Relaxed point defects in SiC (P63mc)

Each is one defect in a periodic cell, named by the atoms that it adds and removes. Nearby atoms may have rearranged, and its site needn't be the most stable one. Unless it was free, the lattice is the bulk crystal's, which may come from another functional.

Al in place of one Si atom (AlC92Si91, charge -1), relaxed in r2SCAN:
184
Lattice="1.5388 7.996 10.0762 10.7718 7.996 0 -9.233 10.6613 0" pbc="T T T"
Si -1.549 2.671 0.014
Si 1.549 2.671 0.014
Si -3.082 5.331 0.002
Si -0.001 5.325 0.006
Si 3.082 5.33 0.002
Si 6.159 5.332 0.003
Si -4.621 7.997 0.002
Si -1.541 7.993 0.005
Si 1.538 7.992 0.005
Si 4.619 7.997 0.002
Si 7.699 7.998 0.005
Si -6.161 10.664 0.006
Si -3.08 10.661 0.004
Si -0.003 10.657 0.005
Si 3.075 10.659 0.004
Si 6.153 10.663 0.003
Si -4.615 13.329 0.005
Si -1.539 13.325 0.005
Si 1.538 13.324 0.003
Si 4.614 13.326 0.003
Si 0.002 15.989 0.003
Si 3.075 15.99 0.004
Si 1.539 18.646 0.014
C 1.611 2.707 1.863
C 0 5.329 1.891
C 3.088 5.345 1.89
C -4.621 7.999 1.89
C -1.541 7.994 1.893
C 1.54 7.994 1.893
C 4.619 8.001 1.89
C 7.696 7.997 1.89
C -6.158 10.663 1.891
C -3.08 10.658 1.893
C -0.003 10.658 1.894
C 3.071 10.658 1.893
C 6.138 10.661 1.89
C 9.161 10.703 1.863
C -4.598 13.327 1.892
C -1.536 13.321 1.894
C 1.539 13.321 1.892
C 4.616 13.321 1.891
C 7.684 13.342 1.89
C -3.073 15.995 1.89
C -0.007 15.976 1.891
C 3.085 15.977 1.892
C 1.539 18.574 1.863
Si -1.551 4.434 2.511
Si 1.551 4.434 2.512
Si -3.084 7.111 2.52
Si -0.001 7.1 2.52
Si 3.084 7.109 2.52
Si 6.162 7.112 2.52
Si -4.626 9.776 2.519
Si -1.543 9.77 2.522
Si 1.535 9.769 2.523
Si 4.613 9.775 2.521
Si 7.696 9.786 2.512
Al 10.771 9.773 2.525
Si -3.074 12.437 2.52
Si 0.001 12.436 2.523
Si 3.077 12.435 2.523
Si 6.155 12.437 2.519
Si -6.157 12.453 2.512
Si -4.612 15.105 2.518
Si -1.538 15.099 2.52
Si 1.539 15.101 2.52
Si 4.615 15.098 2.519
Si 0.013 17.762 2.513
Si 3.064 17.763 2.513
C 1.539 4.44 4.414
C -0.001 7.107 4.415
C 3.077 7.107 4.415
C -4.618 9.772 4.414
C -1.539 9.773 4.416
C 1.538 9.772 4.417
C 4.614 9.773 4.416
C 7.694 9.774 4.414
C -6.157 12.439 4.415
C -3.078 12.437 4.416
C -0.001 12.437 4.418
C 3.077 12.437 4.418
C 6.155 12.437 4.416
C 9.23 12.436 4.414
C -4.617 15.102 4.414
C -1.54 15.103 4.416
C 1.538 15.102 4.418
C 4.616 15.102 4.415
C 7.693 15.103 4.415
C -3.08 17.769 4.415
C 0 17.768 4.416
C 3.075 17.768 4.417
C 1.538 20.433 4.505
Si -0.002 5.324 5.032
Si -1.539 7.994 5.039
Si 1.538 7.994 5.041
Si 4.615 7.995 5.04
Si -3.082 10.66 5.037
Si -0.001 10.66 5.043
Si 3.077 10.66 5.043
Si 6.16 10.658 5.037
Si 9.243 10.654 5.048
Si -4.623 13.325 5.037
Si -1.541 13.328 5.039
Si 1.538 13.327 5.041
Si 4.618 13.327 5.038
Si 7.698 13.322 5.037
Si -6.159 15.987 5.036
Si -3.08 15.992 5.037
Si 0 15.997 5.038
Si 3.076 15.997 5.038
Si 6.154 15.992 5.038
Si -1.536 18.659 5.033
Si 1.537 18.67 5.049
Si 4.611 18.659 5.033
Si 3.065 21.315 5.048
C 1.538 7.995 6.928
C -3.08 10.66 6.924
C -0.002 10.662 6.929
C 3.078 10.662 6.929
C 6.157 10.661 6.926
C -4.617 13.326 6.928
C -1.54 13.328 6.925
C 1.539 13.327 6.93
C 4.618 13.327 6.925
C 7.694 13.326 6.928
C 10.77 13.324 6.923
C -6.154 15.99 6.925
C -3.079 15.992 6.927
C 0 15.991 6.93
C 3.077 15.991 6.93
C 6.155 15.993 6.927
C 9.233 15.992 6.927
C 1.537 18.646 6.945
C -4.617 18.658 6.928
C -1.54 18.657 6.927
C 4.615 18.656 6.927
C -0.009 21.326 6.944
C 3.085 21.326 6.944
Si 0.001 8.884 7.566
Si 3.076 8.884 7.566
Si 1.539 11.549 7.567
Si 7.694 11.55 7.565
Si -1.544 11.551 7.558
Si 4.621 11.55 7.557
Si -3.08 14.215 7.558
Si -0.002 14.214 7.56
Si 3.08 14.214 7.559
Si 6.157 14.215 7.558
Si 9.235 14.214 7.558
Si -7.695 16.875 7.556
Si -4.62 16.881 7.559
Si -1.54 16.881 7.558
Si 1.538 16.878 7.566
Si 4.616 16.881 7.559
Si 7.695 16.88 7.559
Si -3.078 19.546 7.56
Si -0.001 19.545 7.563
Si 3.075 19.545 7.562
Si 6.153 19.545 7.558
Si 1.538 22.209 7.561
Si 4.616 22.21 7.564
C -1.549 11.555 9.44
C 4.626 11.555 9.44
C 3.078 24.866 9.44
C 3.077 8.885 9.455
C 1.538 11.55 9.455
C -3.082 14.216 9.452
C -0.001 14.214 9.454
C 3.079 14.213 9.453
C 6.159 14.218 9.452
C 9.235 14.216 9.452
C -4.619 16.881 9.453
C -1.54 16.88 9.454
C 1.538 16.875 9.46
C 4.615 16.879 9.455
C 7.694 16.881 9.452
C 10.773 16.882 9.455
C -3.078 19.546 9.455
C -0.002 19.543 9.459
C 3.076 19.541 9.458
C 6.15 19.545 9.453
C -1.538 22.213 9.458
C 1.538 22.207 9.457
C 4.617 22.209 9.457

Cr in place of one Si atom (C48CrSi47, charge -2, atomic moments summing to 2.9 μB), loosely relaxed in r2SCAN:
96
Lattice="0 0 10.0762 9.233 5.3307 0 0 10.6613 0" pbc="T T T"
Si 3.079 5.332 -0.001
Si 6.156 10.661 -0.001
C 1.539 2.671 1.888
C 4.615 2.664 1.885
C 0 5.333 1.886
C 3.078 5.331 1.891
C 6.15 5.329 1.887
C 1.543 7.992 1.888
C 4.617 7.995 1.886
C 7.693 8.002 1.887
C 3.082 10.659 1.888
C 6.155 10.661 1.891
C 7.69 13.323 1.888
C 0.001 0 2.013
Si 3.07 1.773 2.511
Si 1.537 4.44 2.512
Si 4.616 4.443 2.512
Si 7.706 4.449 2.512
Si 3.075 7.107 2.512
Si 6.159 7.104 2.511
Si 9.231 7.092 2.513
Si 1.524 9.78 2.513
Si 4.614 9.773 2.512
Si 7.693 9.772 2.512
Si 6.155 12.438 2.512
Si 9.232 12.444 2.511
C 3.073 1.774 4.411
C 1.537 4.449 4.409
C 4.61 4.438 4.409
C 7.682 4.435 4.429
C -0.001 7.111 4.411
C 3.084 7.104 4.41
C 6.158 7.106 4.411
C 9.232 7.121 4.429
C 1.549 9.766 4.43
C 4.621 9.769 4.409
C 7.694 9.78 4.41
C 6.148 12.436 4.409
Si 0 0 5.048
Si 1.535 2.671 5.039
Si 4.611 2.662 5.039
Si 0 5.337 5.039
Si 3.078 5.33 5.038
Si 6.153 5.325 5.039
Si 1.546 7.996 5.039
Si 4.622 7.993 5.039
Si 7.697 8.002 5.039
Si 3.081 10.655 5.039
Si 6.155 10.662 5.038
Si 7.688 13.327 5.038
C 0.001 0 6.948
C 1.541 2.677 6.916
C 4.615 2.665 6.926
C 0.001 5.333 6.925
C 3.079 5.331 6.923
C 6.146 5.328 6.917
C 1.548 7.988 6.917
C 4.619 7.995 6.925
C 7.692 8.007 6.917
C 3.089 10.658 6.917
C 6.156 10.662 6.923
C 7.687 13.32 6.917
Si 1.562 0.902 7.573
Si 0.001 3.553 7.56
Si 3.078 3.556 7.568
Si 6.159 3.556 7.559
Si 1.543 6.218 7.568
Si 4.617 6.219 7.568
Si 7.675 6.232 7.573
Si 0.002 8.861 7.573
Si 3.078 8.885 7.56
Si 6.157 8.888 7.568
Si 4.619 11.549 7.568
Si 7.694 11.55 7.568
C 1.683 0.973 9.401
C 0.001 3.558 9.449
C 6.154 3.553 9.449
C 7.551 6.305 9.4
C 0.002 8.717 9.401
C 3.081 8.884 9.45
C 3.091 3.576 9.457
C 1.552 6.196 9.457
C 4.594 6.222 9.458
C 6.142 8.906 9.457
C 7.684 11.529 9.457
C 4.642 11.551 9.457
Si 1.545 2.656 10.064
Si 4.617 2.666 10.067
Si 0 5.329 10.067
Si 6.164 5.341 10.065
Si 1.528 7.996 10.065
Si 4.614 7.998 10.068
Si 7.688 7.987 10.064
Si 3.071 10.672 10.065
Si 7.707 13.329 10.066
Cr 9.231 15.989 10.064

Cr in place of one Si atom (C48CrSi47, charge -4), loosely relaxed in r2SCAN:
96
Lattice="0 0 10.0762 9.233 5.3307 0 0 10.6613 0" pbc="T T T"
Si 0 0.005 0.02
Si 1.564 2.681 0.018
Si 4.639 2.677 0.008
Si 0.014 5.326 0.004
Si 3.1 5.344 0.008
Si 6.182 5.346 0.01
Si 1.551 7.997 0.003
Si 4.633 8.012 0.008
Si 7.699 7.996 0.02
Si 3.08 10.677 0.004
Si 6.162 10.672 0.004
Si 7.715 13.333 0.009
C 1.625 2.715 1.864
C 6.151 5.328 1.893
C 3.09 5.351 1.887
C 1.543 7.974 1.886
C 4.598 8.006 1.888
C 7.624 8.01 1.852
C 3.069 10.664 1.888
C 6.14 10.674 1.887
C 9.232 10.651 1.888
C 4.642 13.326 1.888
C 7.695 13.306 1.889
C 9.21 15.923 1.853
Si 3.073 1.792 2.511
Si 1.55 4.428 2.511
Si 4.612 4.439 2.515
Si 3.076 7.111 2.513
Si 6.16 7.118 2.502
Si 7.677 9.745 2.509
Si 1.509 9.769 2.51
Si 4.601 9.773 2.514
Si 6.158 12.433 2.513
Si 9.226 12.424 2.514
Si 7.703 15.102 2.502
Cr 0.025 1.787 2.566
C 3.065 1.771 4.409
C 1.528 4.432 4.41
C 4.6 4.433 4.41
C 3.064 7.101 4.41
C 6.14 7.102 4.405
C 1.519 9.759 4.406
C 4.596 9.765 4.409
C 7.674 9.761 4.405
C 6.142 12.429 4.411
C 9.216 12.424 4.409
C 7.68 15.092 4.406
C 9.224 7.101 4.54
Si 1.505 2.644 5.048
Si 4.6 2.656 5.035
Si 3.062 5.32 5.035
Si 6.15 5.328 5.031
Si 9.226 5.351 5.043
Si 1.525 7.99 5.029
Si 4.609 7.987 5.032
Si 7.71 7.978 5.042
Si 9.222 10.638 5.033
Si 3.052 10.662 5.034
Si 6.145 10.65 5.03
Si 7.682 13.323 5.033
C 1.554 2.673 6.947
C 4.619 2.667 6.923
C 3.081 5.333 6.923
C 6.155 5.331 6.919
C 1.533 7.987 6.918
C 4.607 7.995 6.924
C 7.676 8.003 6.942
C 3.071 10.66 6.921
C 6.145 10.662 6.918
C 9.229 10.657 6.921
C 7.686 13.319 6.924
C 9.229 15.971 6.943
Si 1.538 6.211 7.549
Si 3.071 8.885 7.55
Si 7.692 11.544 7.549
Si 4.609 11.552 7.549
Si 1.533 0.893 7.556
Si 0.003 3.546 7.555
Si 3.086 3.559 7.56
Si 6.158 3.558 7.553
Si 4.622 6.221 7.552
Si 7.697 6.221 7.555
Si 6.149 8.889 7.557
Si 9.232 14.207 7.557
C 3.119 3.577 9.445
C 1.56 6.221 9.446
C 7.71 6.229 9.44
C 0.023 8.874 9.439
C 3.088 8.898 9.448
C 6.157 8.91 9.438
C 4.628 11.566 9.446
C 7.711 11.553 9.448
C 1.552 0.9 9.453
C 0.017 3.56 9.452
C 4.644 6.236 9.451
C 6.182 14.23 9.451

Cr in place of one Si atom (C48CrSi47, charge -3, atomic moments summing to 3.3 μB), relaxed in r2SCAN:
96
Lattice="0 0 10.0762 9.233 5.3307 0 0 10.6613 0" pbc="T T T"
Si 0.001 0.001 0.032
Si 1.542 2.667 0.032
Si 4.616 2.672 0.011
Si 0 5.319 0.011
Si 3.083 5.327 0.012
Si 6.164 5.336 0.01
Si 1.532 7.994 0.01
Si 4.616 8.004 0.011
Si 7.695 7.996 0.03
Si 3.068 10.667 0.011
Si 6.149 10.656 0.011
Si 7.701 13.323 0.011
C 1.684 2.749 1.832
C 7.548 8.079 1.831
C 0 10.494 1.832
C -0.001 5.332 1.89
C 6.153 5.329 1.889
C 3.089 5.351 1.894
C 1.548 7.972 1.893
C 4.591 7.998 1.893
C 3.079 10.66 1.891
C 6.14 10.68 1.893
C 4.641 13.326 1.894
C 7.683 13.304 1.893
Si 3.058 1.792 2.505
Si 1.541 4.416 2.506
Si 4.615 4.441 2.506
Si 3.075 7.108 2.509
Si 6.174 7.122 2.505
Cr 9.231 7.108 2.501
Si 7.688 9.748 2.504
Si 1.514 9.778 2.504
Si 4.611 9.773 2.507
Si 6.154 12.435 2.509
Si 9.23 12.433 2.507
Si 7.716 15.112 2.505
C 3.081 1.779 4.413
C 1.542 4.443 4.413
C 4.617 4.442 4.409
C 3.076 7.109 4.41
C 6.151 7.11 4.412
C 1.536 9.769 4.412
C 4.614 9.773 4.41
C 7.69 9.771 4.412
C 6.156 12.435 4.41
C 9.232 12.435 4.41
C 7.695 15.098 4.412
C 9.231 7.106 4.575
Si 1.517 2.652 5.041
Si -0.001 5.32 5.025
Si 3.076 5.33 5.028
Si 6.165 5.335 5.025
Si 9.232 5.355 5.042
Si 1.538 8 5.026
Si 4.619 7.994 5.028
Si 7.715 7.981 5.042
Si 3.069 10.665 5.025
Si 6.159 10.657 5.027
Si 4.615 13.325 5.027
Si 7.694 13.329 5.028
C 1.558 2.676 6.946
C 0.001 5.329 6.92
C 3.08 5.334 6.918
C 6.154 5.33 6.919
C 1.537 7.99 6.918
C 4.609 7.999 6.919
C 7.676 8.006 6.946
C 0 10.64 6.946
C 3.076 10.663 6.92
C 6.149 10.663 6.918
C 4.622 13.327 6.918
C 7.693 13.318 6.919
Si 1.535 0.891 7.567
Si 0.001 3.549 7.567
Si 3.09 3.56 7.564
Si 1.541 6.216 7.558
Si 4.619 6.222 7.558
Si 7.698 6.22 7.565
Si 0 8.874 7.565
Si 3.072 8.886 7.557
Si 6.147 8.889 7.564
Si 7.693 11.543 7.557
Si 4.615 11.552 7.558
Si 6.16 14.215 7.557
C 0.003 3.558 9.448
C 3.1 3.566 9.434
C 7.693 6.218 9.447
C 0.001 8.865 9.435
C 3.072 8.886 9.45
C 6.138 8.895 9.434
C 7.693 11.543 9.45
C 1.544 11.55 9.448
C 1.543 6.214 9.451
C 4.621 6.226 9.451
C 4.614 11.556 9.451
C 6.164 14.215 9.45

Cr in place of one Si atom (C48CrSi47, charge -1, atomic moments summing to 2.4 μB), relaxed in r2SCAN:
96
Lattice="0 0 10.0762 9.233 5.3307 0 0 10.6613 0" pbc="T T T"
Si 3.078 5.339 0.001
Si 6.161 10.656 0.001
C 1.543 2.673 1.89
C 4.617 2.666 1.885
C 0.001 5.332 1.887
C 3.077 5.334 1.89
C 6.152 5.329 1.887
C 1.541 7.998 1.888
C 4.618 7.996 1.887
C 7.698 7.997 1.887
C 3.086 10.661 1.89
C 6.157 10.659 1.89
C 7.691 13.323 1.888
C 0.004 0.002 1.965
Si 0.006 1.77 2.52
Si 3.076 1.776 2.515
Si 1.539 4.443 2.517
Si 4.616 4.443 2.515
Si 7.702 4.446 2.509
Si 3.077 7.109 2.517
Si 6.157 7.104 2.513
Si 1.535 9.781 2.521
Si 4.617 9.773 2.517
Si 7.694 9.771 2.516
Si 6.155 12.437 2.516
Si 9.23 12.442 2.514
C 3.073 1.775 4.412
C 1.536 4.446 4.412
C 4.61 4.439 4.41
C 7.685 4.437 4.423
C 3.079 7.106 4.412
C 6.155 7.106 4.411
C 9.232 7.114 4.424
C 1.544 9.769 4.424
C 4.618 9.77 4.412
C 7.693 9.776 4.411
C 6.148 12.435 4.41
C 9.231 12.439 4.412
Si 1.536 2.669 5.039
Si 4.612 2.663 5.038
Si 3.076 5.331 5.037
Si 6.151 5.326 5.036
Si 9.231 5.33 5.045
Si 1.541 7.996 5.039
Si 4.618 7.994 5.039
Si 7.695 7.998 5.038
Si 3.079 10.658 5.039
Si 6.154 10.66 5.037
Si 9.232 10.664 5.039
Si 7.688 13.326 5.036
C 0.002 0.001 6.945
C 1.539 2.675 6.92
C 4.614 2.664 6.925
C 3.076 5.332 6.923
C 6.145 5.327 6.917
C 1.54 7.991 6.922
C 4.616 7.995 6.926
C 7.691 8.001 6.92
C 3.085 10.658 6.92
C 6.155 10.66 6.923
C 9.231 10.662 6.926
C 7.685 13.32 6.917
Si 1.56 0.902 7.566
Si 0 3.553 7.559
Si 3.078 3.557 7.563
Si 6.155 3.553 7.557
Si 1.539 6.219 7.562
Si 4.614 6.218 7.564
Si 7.677 6.224 7.561
Si 3.076 8.885 7.56
Si 6.155 8.885 7.561
Si 4.619 11.548 7.563
Si 7.691 11.547 7.564
Si 9.227 14.198 7.562
C 1.671 0.968 9.415
C 6.153 3.552 9.448
C 7.59 6.26 9.417
C 9.214 14.1 9.418
C 0.004 3.554 9.453
C 3.091 3.579 9.454
C 1.542 6.209 9.454
C 4.598 6.223 9.455
C 3.079 8.887 9.454
C 6.148 8.892 9.453
C 4.642 11.549 9.454
C 7.686 11.53 9.455
Cr 0.016 10.668 10.031
Si 1.558 2.673 10.073
Si 4.618 2.667 10.07
Si 6.152 5.332 10.071
Si 1.533 7.991 10.071
Si 4.614 7.995 10.072
Si 7.689 7.994 10.07
Si 3.092 10.675 10.073
Si 9.229 10.66 10.072
Si 7.693 13.321 10.072

Cr in place of one Si atom (C48CrSi47, charge +1, atomic moments summing to 1 μB), relaxed in r2SCAN:
96
Lattice="0 0 10.0762 9.233 5.3307 0 0 10.6613 0" pbc="T T T"
Si 0 5.334 0
Si 3.075 5.331 0
Si 1.544 7.996 0.001
Si 7.691 13.326 0.001
C 1.537 2.681 1.869
C 4.605 2.666 1.888
C 3.075 5.329 1.89
C 6.149 5.328 1.889
C 1.542 7.995 1.89
C 4.622 7.996 1.888
C 7.687 8.02 1.879
C 0.005 10.632 1.901
C 3.086 10.659 1.887
C 6.157 10.664 1.887
C 9.232 10.667 1.891
C 7.691 13.322 1.891
Si 4.607 4.439 2.525
Si 7.667 4.43 2.531
Si 1.533 4.467 2.536
Si 0 7.113 2.526
Si 3.082 7.108 2.525
Si 6.143 7.093 2.528
Cr 9.229 7.103 2.519
Si 1.567 9.762 2.53
Si 4.624 9.771 2.523
Si 7.696 9.799 2.536
Si 3.085 12.422 2.529
Si 6.151 12.437 2.525
C 1.538 4.443 4.422
C 4.613 4.441 4.417
C 3.076 7.106 4.416
C 6.145 7.104 4.415
C 9.231 7.102 4.42
C 1.544 9.766 4.417
C 4.617 9.772 4.416
C 7.691 9.776 4.422
C 3.083 12.435 4.413
C 6.154 12.437 4.416
C 9.232 12.437 4.419
C 7.688 15.097 4.418
Si 1.563 2.671 5.036
Si 3.08 5.332 5.046
Si 6.149 5.327 5.046
Si 1.538 7.989 5.047
Si 4.609 7.998 5.043
Si 7.665 8.001 5.035
Si 3.082 10.659 5.045
Si 6.151 10.664 5.046
Si 9.232 10.663 5.049
Si 4.621 13.327 5.044
Si 7.693 13.318 5.046
Si 9.231 15.957 5.039
C 0 0.002 6.922
C 1.538 2.664 6.922
C 0 5.332 6.931
C 3.077 5.331 6.93
C 6.153 5.329 6.929
C 1.54 7.996 6.932
C 4.615 7.994 6.928
C 7.693 7.993 6.92
C 3.08 10.66 6.927
C 6.156 10.663 6.93
C 4.618 13.326 6.928
C 7.695 13.326 6.931
Si 0 3.555 7.547
Si 7.69 6.216 7.55
Si 1.544 11.547 7.548
Si 3.082 3.555 7.553
Si 1.54 6.219 7.562
Si 4.615 6.219 7.561
Si 0.001 8.881 7.557
Si 3.079 8.885 7.561
Si 6.152 8.886 7.552
Si 4.618 11.55 7.56
Si 7.695 11.549 7.562
Si 6.155 14.213 7.561
C 0 3.556 9.444
C 3.078 3.554 9.45
C 7.693 6.215 9.448
C 1.542 11.546 9.444
C 6.155 3.553 9.456
C 1.538 6.22 9.456
C 4.616 6.217 9.455
C 0.001 8.888 9.461
C 3.081 8.885 9.455
C 6.156 8.885 9.452
C 4.618 11.55 9.454
C 7.697 11.551 9.456
Si 1.535 2.661 10.044
Si 7.696 7.992 10.045
Si 0.001 0.008 10.057
Si 4.614 2.663 10.074
Si 6.15 5.327 10.075
Si 4.616 7.993 10.074
Si 3.082 10.659 10.073
Si 6.157 10.664 10.075

Cr in place of one Si atom (C92CrSi91, charge +2), relaxed in r2SCAN:
184
Lattice="1.5388 7.996 10.0762 10.7718 7.996 0 -9.233 10.6613 0" pbc="T T T"
C 1.519 2.655 1.895
C 0 5.336 1.883
C 3.072 5.323 1.885
C -4.616 7.993 1.885
C -1.539 7.997 1.884
C 1.539 7.997 1.884
C 4.613 7.994 1.884
C 7.688 7.994 1.883
C -6.151 10.659 1.884
C -3.076 10.664 1.885
C 0.001 10.664 1.884
C 3.079 10.664 1.885
C 6.161 10.663 1.885
C 9.25 10.651 1.893
C -4.625 13.328 1.886
C -1.54 13.332 1.884
C 1.538 13.33 1.885
C 4.615 13.328 1.884
C 7.697 13.319 1.885
C -3.081 15.991 1.885
C 0.003 15.999 1.885
C 3.072 15.998 1.885
C 1.537 18.677 1.894
Si -1.531 4.481 2.534
Si 1.53 4.48 2.534
Si -3.075 7.112 2.518
Si 0 7.122 2.517
Si 3.074 7.112 2.518
Si 6.142 7.101 2.519
Si 7.665 9.748 2.535
Si -4.602 9.766 2.519
Si -1.536 9.775 2.516
Si 1.539 9.776 2.515
Si 4.611 9.771 2.518
Cr 10.77 9.774 2.522
Si -6.126 12.412 2.536
Si -3.074 12.436 2.519
Si 0 12.44 2.517
Si 3.076 12.44 2.518
Si 6.153 12.441 2.521
Si -4.617 15.104 2.521
Si -1.545 15.103 2.52
Si 1.538 15.102 2.521
Si 4.621 15.102 2.519
Si -0.037 17.758 2.535
Si 3.113 17.758 2.535
C 1.538 4.449 4.414
C 0 7.109 4.41
C 3.076 7.109 4.41
C -4.614 9.773 4.411
C -1.538 9.774 4.41
C 1.538 9.774 4.409
C 4.614 9.772 4.41
C 7.688 9.771 4.415
C -6.15 12.436 4.415
C -3.077 12.439 4.411
C -0.001 12.439 4.411
C 3.076 12.439 4.412
C 6.154 12.439 4.413
C 9.232 12.445 4.414
C -4.618 15.104 4.413
C -1.541 15.104 4.412
C 1.538 15.104 4.414
C 4.617 15.104 4.411
C 7.695 15.105 4.41
C -3.08 17.769 4.411
C -0.006 17.767 4.415
C 3.083 17.767 4.415
C 1.538 20.435 4.37
Si -0.001 5.343 5.045
Si -1.54 8 5.034
Si 1.538 8 5.033
Si 4.614 7.997 5.035
Si -3.074 10.662 5.037
Si 0 10.663 5.031
Si 3.074 10.663 5.031
Si 6.14 10.667 5.039
Si 9.188 10.688 5.038
Si -4.604 13.332 5.042
Si -1.538 13.326 5.036
Si 1.538 13.325 5.034
Si 4.612 13.327 5.036
Si 7.683 13.336 5.04
Si -6.147 16.001 5.04
Si -3.078 15.992 5.038
Si -0.003 15.98 5.041
Si 3.079 15.98 5.04
Si 6.156 15.992 5.037
Si 1.539 18.607 5.037
Si -1.549 18.653 5.046
Si 4.627 18.653 5.047
Si 3.121 21.349 5.037
C 1.538 7.999 6.922
C -3.076 10.662 6.926
C 0 10.664 6.922
C 3.077 10.662 6.922
C 6.154 10.661 6.925
C -4.618 13.326 6.925
C -1.539 13.327 6.925
C 1.539 13.33 6.923
C 4.617 13.325 6.925
C 7.694 13.328 6.924
C 10.772 13.331 6.926
C -6.158 15.994 6.926
C -3.08 15.991 6.924
C -0.001 15.993 6.924
C 3.078 15.993 6.924
C 6.156 15.992 6.923
C 9.232 15.994 6.922
C -4.617 18.657 6.923
C -1.541 18.657 6.925
C 1.538 18.665 6.913
C 4.618 18.657 6.926
C 0.004 21.321 6.914
C 3.071 21.321 6.913
Si -0.003 8.887 7.541
Si 3.08 8.885 7.541
Si 1.539 11.554 7.54
Si 4.614 11.55 7.55
Si -1.538 11.551 7.55
Si 7.688 11.554 7.554
Si -3.077 14.215 7.556
Si -0.001 14.215 7.554
Si 3.079 14.215 7.553
Si 6.153 14.217 7.555
Si 9.23 14.22 7.554
Si -7.694 16.887 7.551
Si -4.616 16.881 7.555
Si -1.542 16.878 7.557
Si 1.538 16.875 7.554
Si 4.619 16.878 7.557
Si 7.693 16.881 7.554
Si -3.08 19.545 7.556
Si -0.005 19.545 7.554
Si 3.082 19.544 7.554
Si 6.159 19.546 7.558
Si 1.538 22.217 7.553
Si 4.62 22.214 7.554
C 3.082 8.883 9.444
C 1.539 11.556 9.443
C 0 14.217 9.449
C 3.077 14.216 9.448
C 6.153 14.213 9.45
C 9.231 14.217 9.449
C -4.617 16.88 9.449
C -1.54 16.881 9.449
C 1.538 16.884 9.446
C 4.616 16.881 9.449
C 7.693 16.88 9.45
C 10.769 16.881 9.444
C -3.078 19.546 9.449
C 0.001 19.548 9.445
C 3.077 19.547 9.445
C -1.54 22.211 9.448
C 1.538 22.214 9.446
C 4.612 22.213 9.447
C -1.535 11.549 9.457
C 4.614 11.548 9.456
C -3.077 14.213 9.45
C 6.157 19.546 9.451
C 3.077 24.883 9.456
Si 1.539 8.008 10.031
Si 0.009 10.659 10.03
Si 3.069 10.657 10.029
Si -1.537 13.331 10.071
Si 1.538 13.337 10.066
Si 4.614 13.33 10.07
Si 7.692 13.327 10.072
Si -3.076 15.99 10.072
Si -0.001 15.996 10.071
Si 3.077 15.995 10.071
Si 6.152 15.991 10.071
Si 9.225 15.99 10.067
Si -4.609 18.652 10.067
Si -1.536 18.657 10.072
Si 1.539 18.659 10.073
Si 4.617 18.657 10.072
Si 7.692 18.655 10.071
Si -3.076 21.319 10.071
Si 0 21.323 10.072
Si 3.075 21.322 10.073
Si 6.154 21.323 10.073
Si 1.534 23.989 10.071
Si 4.618 23.988 10.071
